Relaxed structures from a DFT study of CF2C(O)CC(O)O adsorbed on Cu(111)

They can include metastable forms and reference structures, such as a clean host or a free molecule. Learned potentials proposed many of the starting structures, and made any amorphous part.

A slab (C4Cu64F2O3), relaxed in rev-vdW-DF2 with the first 32 atoms held:
73
Lattice="10.2041 0 0 -5.102 8.837 0 0 0 25" pbc="T T F"
Cu 1.276 0.736 6
Cu 3.826 0.736 6
Cu 6.378 0.736 6
Cu 8.929 0.736 6
Cu 0 2.946 6
Cu 2.551 2.946 6
Cu 5.102 2.946 6
Cu 7.653 2.946 6
Cu -1.276 5.155 6
Cu 1.275 5.155 6
Cu 3.826 5.155 6
Cu 6.378 5.155 6
Cu -2.551 7.364 6
Cu 0 7.364 6
Cu 2.551 7.364 6
Cu 5.102 7.364 6
Cu 0 0 8.083
Cu 2.551 0 8.083
Cu 5.102 0 8.083
Cu 7.653 0 8.083
Cu -1.276 2.209 8.083
Cu 1.275 2.209 8.083
Cu 3.826 2.209 8.083
Cu 6.378 2.209 8.083
Cu -2.551 4.418 8.083
Cu 0 4.418 8.083
Cu 2.551 4.418 8.083
Cu 5.102 4.418 8.083
Cu -3.827 6.628 8.083
Cu -1.276 6.628 8.083
Cu 1.276 6.628 8.083
Cu 3.826 6.628 8.083
Cu 2.534 1.48 10.14
Cu -1.274 3.7 10.144
Cu 5.081 5.899 10.144
Cu -3.859 8.113 10.132
Cu -1.295 8.117 10.134
Cu 1.246 8.118 10.131
Cu 3.788 8.11 10.129
Cu -0.022 1.499 10.163
Cu 5.09 1.516 10.189
Cu 7.633 1.498 10.159
Cu 1.262 3.702 10.161
Cu 3.84 3.699 10.158
Cu 6.382 3.689 10.188
Cu -2.598 5.903 10.152
Cu -0.038 5.895 10.183
Cu 2.487 5.896 10.17
Cu 1.283 0.718 12.198
Cu 3.829 0.746 12.215
Cu 6.375 0.735 12.199
Cu 8.92 0.692 12.201
Cu 0.074 2.857 12.223
Cu 2.602 2.924 12.154
Cu 7.782 2.881 12.228
Cu -1.425 5.249 12.213
Cu 3.74 5.199 12.171
Cu 6.298 5.251 12.24
Cu -2.585 7.433 12.182
Cu -0.034 7.405 12.189
Cu 2.499 7.377 12.204
Cu 5.054 7.4 12.182
Cu 5.116 2.939 12.314
Cu 1.223 5.175 12.307
C -2.074 4.016 13.796
O 0.361 4.028 13.836
O 5.733 4.167 13.841
C -0.824 4.406 14.382
C 6.855 3.905 14.564
C -0.741 5.23 15.494
O 6.807 3.512 15.714
F 0.401 5.573 16.038
F -1.762 5.77 16.106

A slab (C4Cu64F2O3), relaxed in rev-vdW-DF2 with the first 32 atoms held:
73
Lattice="10.2041 0 0 -5.102 8.837 0 0 0 25" pbc="T T F"
Cu 1.276 0.736 6
Cu 3.826 0.736 6
Cu 6.378 0.736 6
Cu 8.929 0.736 6
Cu 0 2.946 6
Cu 2.551 2.946 6
Cu 5.102 2.946 6
Cu 7.653 2.946 6
Cu -1.276 5.155 6
Cu 1.275 5.155 6
Cu 3.826 5.155 6
Cu 6.378 5.155 6
Cu -2.551 7.364 6
Cu 0 7.364 6
Cu 2.551 7.364 6
Cu 5.102 7.364 6
Cu 0 0 8.083
Cu 2.551 0 8.083
Cu 5.102 0 8.083
Cu 7.653 0 8.083
Cu -1.276 2.209 8.083
Cu 1.275 2.209 8.083
Cu 3.826 2.209 8.083
Cu 6.378 2.209 8.083
Cu -2.551 4.418 8.083
Cu 0 4.418 8.083
Cu 2.551 4.418 8.083
Cu 5.102 4.418 8.083
Cu -3.827 6.628 8.083
Cu -1.276 6.628 8.083
Cu 1.276 6.628 8.083
Cu 3.826 6.628 8.083
Cu -0.032 1.469 10.149
Cu 5.078 1.496 10.128
Cu 3.792 3.7 10.142
Cu 6.352 3.712 10.129
Cu -2.573 5.908 10.133
Cu -1.301 8.109 10.133
Cu 1.242 8.109 10.138
Cu 2.53 1.511 10.15
Cu 7.635 1.474 10.16
Cu -1.291 3.68 10.158
Cu 1.231 3.684 10.19
Cu -0.008 5.879 10.188
Cu 2.511 5.88 10.159
Cu 5.077 5.945 10.166
Cu -3.86 8.133 10.18
Cu 3.8 8.108 10.165
Cu 3.836 0.735 12.182
Cu 6.295 0.741 12.196
Cu 8.756 0.723 12.229
Cu 1.351 0.82 12.215
Cu -0.166 2.876 12.237
Cu 2.6 2.973 12.239
Cu 5.088 2.968 12.179
Cu 7.554 2.974 12.202
Cu -1.34 5.158 12.202
Cu 3.84 5.208 12.169
Cu 6.348 5.194 12.202
Cu 2.45 7.339 12.16
Cu -2.563 7.379 12.187
Cu -0.052 7.36 12.217
Cu 1.215 5.155 12.314
Cu 5.074 7.398 12.31
C 0.598 2.003 13.823
O 1.958 3.977 13.859
O 4.514 8.719 13.855
C 0.312 0.729 14.409
C 1.155 3.16 14.584
C 0.973 0.255 15.535
O 0.828 3.414 15.728
F -4.395 7.925 16.068
F 1.93 0.879 16.166

A slab (C4Cu64F2O3), relaxed in rev-vdW-DF2 with the first 32 atoms held:
73
Lattice="10.2041 0 0 -5.102 8.837 0 0 0 25" pbc="T T F"
Cu 1.276 0.736 6
Cu 3.826 0.736 6
Cu 6.378 0.736 6
Cu 8.929 0.736 6
Cu 0 2.946 6
Cu 2.551 2.946 6
Cu 5.102 2.946 6
Cu 7.653 2.946 6
Cu -1.276 5.155 6
Cu 1.275 5.155 6
Cu 3.826 5.155 6
Cu 6.378 5.155 6
Cu -2.551 7.364 6
Cu 0 7.364 6
Cu 2.551 7.364 6
Cu 5.102 7.364 6
Cu 0 0 8.083
Cu 2.551 0 8.083
Cu 5.102 0 8.083
Cu 7.653 0 8.083
Cu -1.276 2.209 8.083
Cu 1.275 2.209 8.083
Cu 3.826 2.209 8.083
Cu 6.378 2.209 8.083
Cu -2.551 4.418 8.083
Cu 0 4.418 8.083
Cu 2.551 4.418 8.083
Cu 5.102 4.418 8.083
Cu -3.827 6.628 8.083
Cu -1.276 6.628 8.083
Cu 1.276 6.628 8.083
Cu 3.826 6.628 8.083
Cu 5.066 1.472 10.148
Cu -1.285 3.7 10.122
Cu 6.391 3.707 10.1
Cu -2.563 5.907 10.122
Cu 0.005 5.909 10.13
Cu -3.858 8.101 10.14
Cu -0.061 1.483 10.164
Cu 2.527 1.481 10.163
Cu 7.605 1.472 10.183
Cu 1.272 3.679 10.161
Cu 3.807 3.693 10.164
Cu 2.56 5.887 10.175
Cu 5.06 5.892 10.171
Cu -1.3 8.118 10.166
Cu 1.254 8.121 10.182
Cu 3.789 8.134 10.199
Cu 5.208 3.026 12.067
Cu 3.7 0.647 12.246
Cu 1.159 0.702 12.161
Cu 2.463 2.938 12.246
Cu -0.009 2.987 12.185
Cu 7.695 3.046 12.161
Cu -1.277 5.207 12.17
Cu 1.263 5.161 12.211
Cu 6.394 5.236 12.165
Cu -0.04 7.329 12.212
Cu 2.511 7.327 12.223
Cu -2.611 7.357 12.194
Cu 5.038 7.368 12.221
Cu 6.221 0.666 12.316
Cu 8.823 0.717 12.348
Cu 3.861 5.103 12.442
O 3.479 1.98 13.784
C 5.879 2 13.762
O 8.289 2.049 13.822
C 4.619 2.601 14.066
C 4.433 4.052 14.382
C 7.128 2.187 14.543
F 5.522 4.688 14.881
F 3.378 4.327 15.184
O 7.146 2.385 15.74

A slab (C4Cu64F2O3), relaxed in rev-vdW-DF2 with the first 32 atoms held:
73
Lattice="10.2041 0 0 -5.102 8.837 0 0 0 25" pbc="T T F"
Cu 1.276 0.736 6
Cu 3.826 0.736 6
Cu 6.378 0.736 6
Cu 8.929 0.736 6
Cu 0 2.946 6
Cu 2.551 2.946 6
Cu 5.102 2.946 6
Cu 7.653 2.946 6
Cu -1.276 5.155 6
Cu 1.275 5.155 6
Cu 3.826 5.155 6
Cu 6.378 5.155 6
Cu -2.551 7.364 6
Cu 0 7.364 6
Cu 2.551 7.364 6
Cu 5.102 7.364 6
Cu 0 0 8.083
Cu 2.551 0 8.083
Cu 5.102 0 8.083
Cu 7.653 0 8.083
Cu -1.276 2.209 8.083
Cu 1.275 2.209 8.083
Cu 3.826 2.209 8.083
Cu 6.378 2.209 8.083
Cu -2.551 4.418 8.083
Cu 0 4.418 8.083
Cu 2.551 4.418 8.083
Cu 5.102 4.418 8.083
Cu -3.827 6.628 8.083
Cu -1.276 6.628 8.083
Cu 1.276 6.628 8.083
Cu 3.826 6.628 8.083
Cu 2.516 1.475 10.14
Cu 5.081 1.49 10.139
Cu 6.345 3.693 10.136
Cu -2.592 5.902 10.126
Cu -3.855 8.122 10.139
Cu -1.306 8.112 10.133
Cu 1.254 8.124 10.141
Cu -0.015 1.506 10.185
Cu 7.66 1.487 10.182
Cu -1.287 3.701 10.151
Cu 1.265 3.712 10.152
Cu 3.774 3.691 10.193
Cu -0.005 5.907 10.164
Cu 2.532 5.912 10.167
Cu 5.041 5.882 10.163
Cu 3.816 8.142 10.165
Cu 1.281 0.65 12.223
Cu 3.83 0.733 12.19
Cu 6.363 0.787 12.216
Cu 2.501 2.844 12.227
Cu 5.078 2.951 12.199
Cu 7.615 3.002 12.193
Cu -0.03 3.128 12.228
Cu -1.35 5.226 12.195
Cu 6.333 5.163 12.203
Cu 1.209 5.286 12.247
Cu 5.07 7.331 12.161
Cu -2.572 7.359 12.185
Cu -0.038 7.431 12.193
Cu 2.53 7.472 12.17
Cu 8.917 0.804 12.317
Cu 3.797 5.176 12.308
C 1.378 3.036 13.831
O 0.151 0.941 13.873
O 2.414 5.199 13.857
C 0.45 2.133 14.439
C 2.126 4.089 14.579
C -0.245 2.439 15.602
O 2.545 3.92 15.709
F 9.11 1.607 16.151
F -0.165 3.566 16.255

A slab (C4Cu64F2O3), relaxed in rev-vdW-DF2 with the first 32 atoms held:
73
Lattice="10.2041 0 0 -5.102 8.837 0 0 0 25" pbc="T T F"
Cu 1.276 0.736 6
Cu 3.826 0.736 6
Cu 6.378 0.736 6
Cu 8.929 0.736 6
Cu 0 2.946 6
Cu 2.551 2.946 6
Cu 5.102 2.946 6
Cu 7.653 2.946 6
Cu -1.276 5.155 6
Cu 1.275 5.155 6
Cu 3.826 5.155 6
Cu 6.378 5.155 6
Cu -2.551 7.364 6
Cu 0 7.364 6
Cu 2.551 7.364 6
Cu 5.102 7.364 6
Cu 0 0 8.083
Cu 2.551 0 8.083
Cu 5.102 0 8.083
Cu 7.653 0 8.083
Cu -1.276 2.209 8.083
Cu 1.275 2.209 8.083
Cu 3.826 2.209 8.083
Cu 6.378 2.209 8.083
Cu -2.551 4.418 8.083
Cu 0 4.418 8.083
Cu 2.551 4.418 8.083
Cu 5.102 4.418 8.083
Cu -3.827 6.628 8.083
Cu -1.276 6.628 8.083
Cu 1.276 6.628 8.083
Cu 3.826 6.628 8.083
Cu -0.043 1.488 10.147
Cu 1.278 3.687 10.15
Cu 3.806 3.691 10.14
Cu -2.568 5.905 10.132
Cu -0.021 5.908 10.134
Cu 2.537 5.897 10.127
Cu 5.093 5.9 10.127
Cu 1.251 8.108 10.138
Cu 2.506 1.478 10.182
Cu 5.05 1.488 10.155
Cu 7.627 1.488 10.163
Cu -1.281 3.681 10.181
Cu 6.388 3.68 10.168
Cu -3.858 8.124 10.159
Cu -1.31 8.142 10.187
Cu 3.798 8.121 10.163
Cu 8.798 0.641 12.231
Cu 1.102 0.674 12.228
Cu 6.277 0.714 12.156
Cu 0.092 3.033 12.221
Cu 2.579 3.038 12.235
Cu 5.127 2.989 12.172
Cu -1.296 5.193 12.186
Cu 1.253 5.219 12.184
Cu 3.814 5.19 12.178
Cu 6.367 5.164 12.205
Cu 2.487 7.34 12.193
Cu 5.051 7.319 12.203
Cu -2.611 7.359 12.199
Cu -0.055 7.375 12.213
Cu 3.758 0.728 12.308
Cu 7.652 2.964 12.304
C 0.752 1.784 13.81
O 8.522 1.817 13.845
O 3.145 1.968 13.842
C -0.496 2.185 14.391
C 2.032 1.692 14.571
C -0.573 3.018 15.499
O 2.09 1.301 15.721
F -1.715 3.379 16.032
F 0.449 3.543 16.119
